Relaxed surfaces of ScNTiC3Nb2 (R3m)

Miller indices refer to the conventional cell with roughly a = 3.1 Å, c = 61.7 Å. A slab's termination, or an adsorbate's site, needn't be the most stable one. Unless it was free, the lattice is the bulk crystal's, which may come from another functional.

A (1 0 -1 16) slab (24 C, 8 N, 16 Nb, 8 Sc and 8 Ti atoms), relaxed in RPBE with the first 32 atoms held:
64
Lattice="3.1666 0 0 0 25.3454 0 0 0 21.74" pbc="T T F"
N 0 0.02 6.217
C 0 9.467 6.212
Sc 1.583 1.583 6.275
N 0 3.295 6.265
C 0 6.296 6.274
C 0 12.64 6.26
C 0 15.736 6.298
C 0 18.872 6.253
C 0 22.003 6.279
Sc 1.583 23.737 6.276
Ti 1.583 4.783 6.427
Nb 1.583 7.87 6.414
Nb 1.583 11.046 6.407
Ti 1.583 14.203 6.431
Nb 1.583 17.294 6.449
Nb 1.583 20.469 6.448
N 1.583 4.807 8.44
N 1.583 1.609 8.461
Sc 0 3.178 8.472
Ti 0 6.346 8.472
C 1.583 7.852 8.527
Nb 0 9.445 8.521
C 1.583 11.046 8.509
Nb 0 12.632 8.508
C 1.583 14.219 8.505
Ti 0 15.767 8.531
Nb 0 22.08 8.548
Sc 0 25.326 8.493
C 1.583 17.309 8.561
Nb 0 18.9 8.556
C 1.583 20.485 8.555
C 1.583 23.649 8.558
Sc 1.583 1.592 10.747
Sc 1.583 4.764 10.745
N 0 6.382 10.719
Ti 1.583 7.904 10.666
Nb 1.583 11.031 10.684
Nb 1.583 14.21 10.695
Ti 1.583 17.362 10.708
Nb 1.583 20.487 10.74
N 0 3.197 10.76
C 0 9.439 10.755
C 0 12.628 10.789
C 0 15.803 10.769
C 0 18.89 10.805
C 0 22.08 10.825
Nb 1.583 23.653 10.752
C 0 25.25 10.846
Ti 0 9.466 12.779
Nb 0 15.806 12.845
Sc 0 6.365 12.902
N 1.583 7.998 12.891
Nb 0 12.616 12.854
Ti 0 18.901 12.86
Nb 0 22.064 12.904
Nb 0 25.27 12.93
Sc 0 3.179 13
N 1.583 4.81 12.978
C 1.583 11.019 12.984
C 1.583 14.208 13.038
C 1.583 17.363 12.993
C 1.583 20.464 13.036
C 1.583 1.458 13.091
C 1.583 23.655 13.092

A (1 0 -1 16) slab (24 C, 8 N, 16 Nb, 8 Sc and 8 Ti atoms), relaxed in RPBE with the first 32 atoms held:
64
Lattice="3.1666 0 0 0 25.3454 0 0 0 21.74" pbc="T T F"
C 1.583 1.459 6.175
C 1.583 11.016 6.236
C 1.583 14.207 6.189
C 1.583 17.36 6.234
C 1.583 20.466 6.193
C 1.583 23.663 6.151
Sc 0 3.172 6.281
N 1.583 4.801 6.293
N 1.583 7.984 6.348
Nb 0 22.07 6.339
Nb 0 25.275 6.324
Sc 0 6.347 6.364
Ti 0 9.459 6.438
Nb 0 12.621 6.386
Nb 0 15.801 6.386
Ti 0 18.899 6.368
C 0 18.891 8.44
Nb 1.583 20.483 8.445
C 0 22.067 8.445
C 0 25.232 8.442
Sc 1.583 1.563 8.508
N 0 3.191 8.539
Sc 1.583 4.76 8.529
Ti 1.583 7.929 8.529
C 0 9.434 8.473
Nb 1.583 11.028 8.48
C 0 12.629 8.492
Nb 1.583 14.214 8.493
C 0 15.802 8.495
Ti 1.583 17.35 8.47
Nb 1.583 23.662 8.453
N 0 6.39 8.561
Ti 0 15.749 10.644
Nb 0 18.895 10.629
Sc 0 3.14 10.748
Ti 0 6.385 10.704
C 1.583 7.863 10.729
Nb 0 9.435 10.684
Nb 0 12.653 10.655
C 1.583 14.229 10.74
C 1.583 17.303 10.706
C 1.583 20.47 10.731
Nb 0 22.1 10.67
C 1.583 23.65 10.723
N 1.583 1.601 10.804
N 1.583 4.813 10.799
C 1.583 11.046 10.77
Sc 0 25.303 10.767
Ti 1.583 4.791 12.782
Nb 1.583 7.88 12.823
Nb 1.583 11.065 12.83
Ti 1.583 14.2 12.797
Nb 1.583 17.286 12.783
Nb 1.583 20.462 12.8
C 0 6.309 12.942
C 0 15.732 12.93
N 0 0.019 13.044
Sc 1.583 1.586 12.978
N 0 3.305 12.961
C 0 9.476 13.018
C 0 12.65 12.968
C 0 18.865 12.977
C 0 21.997 12.972
Sc 1.583 23.73 12.991

A (1 0 -1 16) slab with O added as an adsorbate (48 C, 16 N, 32 Nb, 1 O, 16 Sc and 16 Ti atoms), relaxed in RPBE with the first 64 atoms held:
129
Lattice="6.3331 0 0 0 25.3454 0 0 0 21.74" pbc="T T F"
N 0 0.02 6.217
N 3.167 0.02 6.217
C 0 9.467 6.212
C 3.167 9.467 6.212
Sc 1.583 1.583 6.275
Sc 4.75 1.583 6.275
N 0 3.295 6.265
N 3.167 3.295 6.265
C 0 6.296 6.274
C 3.167 6.296 6.274
C 0 12.64 6.26
C 3.167 12.64 6.26
C 0 15.736 6.298
C 3.167 15.736 6.298
C 0 18.872 6.253
C 3.167 18.872 6.253
C 0 22.003 6.279
C 3.167 22.003 6.279
Sc 1.583 23.737 6.276
Sc 4.75 23.737 6.276
Ti 1.583 4.783 6.427
Ti 4.75 4.783 6.427
Nb 1.583 7.87 6.414
Nb 4.75 7.87 6.414
Nb 1.583 11.046 6.407
Nb 4.75 11.046 6.407
Ti 1.583 14.203 6.431
Ti 4.75 14.203 6.431
Nb 1.583 17.294 6.449
Nb 4.75 17.294 6.449
Nb 1.583 20.469 6.448
Nb 4.75 20.469 6.448
N 1.583 4.807 8.44
N 4.75 4.807 8.44
N 1.583 1.609 8.461
N 4.75 1.609 8.461
Sc 0 3.178 8.472
Sc 3.167 3.178 8.472
Ti 0 6.346 8.472
Ti 3.167 6.346 8.472
C 1.583 7.852 8.527
C 4.75 7.852 8.527
Nb 0 9.445 8.521
Nb 3.167 9.445 8.521
C 1.583 11.046 8.509
C 4.75 11.046 8.509
Nb 0 12.632 8.508
Nb 3.167 12.632 8.508
C 1.583 14.219 8.505
C 4.75 14.219 8.505
Ti 0 15.767 8.531
Ti 3.167 15.767 8.531
Nb 0 22.08 8.548
Nb 3.167 22.08 8.548
Sc 0 25.326 8.493
Sc 3.167 25.326 8.493
C 1.583 17.309 8.561
C 4.75 17.309 8.561
Nb 0 18.9 8.556
Nb 3.167 18.9 8.556
C 1.583 20.485 8.555
C 4.75 20.485 8.555
C 1.583 23.649 8.558
C 4.75 23.649 8.558
Sc 1.583 1.604 10.747
N 3.174 6.387 10.71
N 6.326 6.387 10.71
Ti 1.583 7.916 10.659
Ti 4.75 7.909 10.662
Nb 1.583 11.035 10.683
Nb 4.75 11.034 10.684
Nb 1.583 14.205 10.693
Nb 4.75 14.204 10.693
Ti 1.583 17.366 10.706
Ti 4.75 17.366 10.707
Nb 1.583 20.481 10.734
Nb 4.75 20.479 10.734
Nb 4.75 23.643 10.747
Sc 4.75 1.593 10.769
N 0.005 3.191 10.775
N 3.162 3.191 10.775
Sc 1.583 4.766 10.76
Sc 4.75 4.76 10.751
C 0 9.444 10.752
C 3.167 9.444 10.752
C 0 12.631 10.786
C 3.166 12.631 10.786
C 0 15.798 10.767
C 3.167 15.798 10.767
C 0 18.883 10.801
C 3.166 18.883 10.801
C 3.168 22.073 10.824
C 6.332 22.073 10.824
Nb 1.583 23.657 10.756
C 0.004 25.252 10.855
C 3.163 25.252 10.855
Ti 3.167 9.481 12.778
Ti 6.332 9.481 12.778
Nb 0 15.801 12.841
Nb 3.167 15.801 12.841
N 1.583 4.886 12.918
Sc 0.006 6.395 12.893
Sc 3.161 6.395 12.893
N 1.583 8.009 12.888
N 4.75 8.011 12.886
Nb 0.001 12.621 12.853
Nb 3.166 12.621 12.853
Ti 0 18.889 12.857
Ti 3.167 18.889 12.857
Nb 0.002 22.035 12.901
Nb 3.165 22.035 12.901
Nb 3.207 25.202 12.936
Nb 6.293 25.202 12.936
N 4.75 4.807 13.005
C 1.583 11.023 12.986
C 4.75 11.022 12.983
C 1.583 14.207 13.039
C 4.75 14.209 13.04
C 1.583 17.361 12.994
C 4.75 17.362 12.988
C 1.583 20.454 13.029
C 4.75 20.454 13.04
C 4.75 1.434 13.124
Sc 3.179 3.224 13.065
Sc 6.321 3.224 13.065
C 1.583 23.626 13.072
C 4.75 23.646 13.112
C 1.583 1.394 13.364
O 1.583 2.401 14.292

A (1 0 -1 16) slab with O added as an adsorbate (48 C, 16 N, 32 Nb, 1 O, 16 Sc and 16 Ti atoms), relaxed in RPBE with the first 64 atoms held:
129
Lattice="6.3331 0 0 0 25.3454 0 0 0 21.74" pbc="T T F"
C 1.583 1.459 6.175
C 4.75 1.459 6.175
C 1.583 11.016 6.236
C 4.75 11.016 6.236
C 1.583 14.207 6.189
C 4.75 14.207 6.189
C 1.583 17.36 6.234
C 4.75 17.36 6.234
C 1.583 20.466 6.193
C 4.75 20.466 6.193
C 1.583 23.663 6.151
C 4.75 23.663 6.151
Sc 0 3.172 6.281
Sc 3.167 3.172 6.281
N 1.583 4.801 6.293
N 4.75 4.801 6.293
N 1.583 7.984 6.348
N 4.75 7.984 6.348
Nb 0 22.07 6.339
Nb 3.167 22.07 6.339
Nb 0 25.275 6.324
Nb 3.167 25.275 6.324
Sc 0 6.347 6.364
Sc 3.167 6.347 6.364
Ti 0 9.459 6.438
Ti 3.167 9.459 6.438
Nb 0 12.621 6.386
Nb 3.167 12.621 6.386
Nb 0 15.801 6.386
Nb 3.167 15.801 6.386
Ti 0 18.899 6.368
Ti 3.167 18.899 6.368
C 0 18.891 8.44
C 3.167 18.891 8.44
Nb 1.583 20.483 8.445
Nb 4.75 20.483 8.445
C 0 22.067 8.445
C 3.167 22.067 8.445
C 0 25.232 8.442
C 3.167 25.232 8.442
Sc 1.583 1.563 8.508
Sc 4.75 1.563 8.508
N 0 3.191 8.539
N 3.167 3.191 8.539
Sc 1.583 4.76 8.529
Sc 4.75 4.76 8.529
Ti 1.583 7.929 8.529
Ti 4.75 7.929 8.529
C 0 9.434 8.473
C 3.167 9.434 8.473
Nb 1.583 11.028 8.48
Nb 4.75 11.028 8.48
C 0 12.629 8.492
C 3.167 12.629 8.492
Nb 1.583 14.214 8.493
Nb 4.75 14.214 8.493
C 0 15.802 8.495
C 3.167 15.802 8.495
Ti 1.583 17.35 8.47
Ti 4.75 17.35 8.47
Nb 1.583 23.662 8.453
Nb 4.75 23.662 8.453
N 0 6.39 8.561
N 3.167 6.39 8.561
Ti 3.167 15.749 10.64
Ti 0 15.755 10.637
Nb 0 18.902 10.634
Nb 3.167 18.883 10.619
Nb 0 22.093 10.604
Sc 0 3.148 10.742
Sc 3.167 3.143 10.745
Ti 0 6.392 10.703
Ti 3.167 6.391 10.703
C 1.583 7.867 10.725
C 4.75 7.867 10.725
Nb 0 9.437 10.683
Nb 3.166 9.436 10.683
Nb 3.167 12.649 10.654
Nb 0 12.651 10.652
C 1.584 14.225 10.736
C 4.749 14.225 10.736
C 1.587 17.298 10.7
C 4.746 17.298 10.7
C 1.58 20.472 10.733
C 4.754 20.472 10.733
Nb 3.166 22.086 10.694
C 1.578 23.642 10.744
C 4.754 23.641 10.744
N 1.59 1.61 10.794
N 4.744 1.611 10.794
N 1.582 4.821 10.796
N 4.751 4.821 10.796
C 1.583 11.049 10.771
C 4.75 11.049 10.771
Sc 0 25.304 10.787
Sc 3.166 25.296 10.767
Ti 1.585 4.804 12.778
Ti 4.749 4.805 12.777
Nb 1.584 7.888 12.823
Nb 4.75 7.888 12.823
Nb 1.583 11.067 12.831
Nb 4.75 11.067 12.831
Ti 1.583 14.196 12.794
Ti 4.749 14.196 12.794
Nb 1.582 17.269 12.778
Nb 4.751 17.269 12.778
Nb 1.608 20.409 12.814
Nb 4.729 20.409 12.815
C 0 6.317 12.942
C 3.167 6.318 12.937
C 0 15.727 12.92
C 3.167 15.725 12.936
N 0 0.113 12.987
Sc 1.576 1.612 12.972
Sc 4.757 1.611 12.972
N 0 3.319 12.951
N 3.166 3.326 12.955
C 0 9.478 13.022
C 3.167 9.479 13.021
C 3.167 12.649 12.965
C 0 12.65 12.97
C 0 18.844 12.952
C 3.167 18.86 12.988
C 3.165 21.996 12.993
N 3.166 0.014 13.06
Sc 1.604 23.769 13.05
Sc 4.728 23.768 13.051
C 6.33 21.884 13.386
O 0.001 22.91 14.261
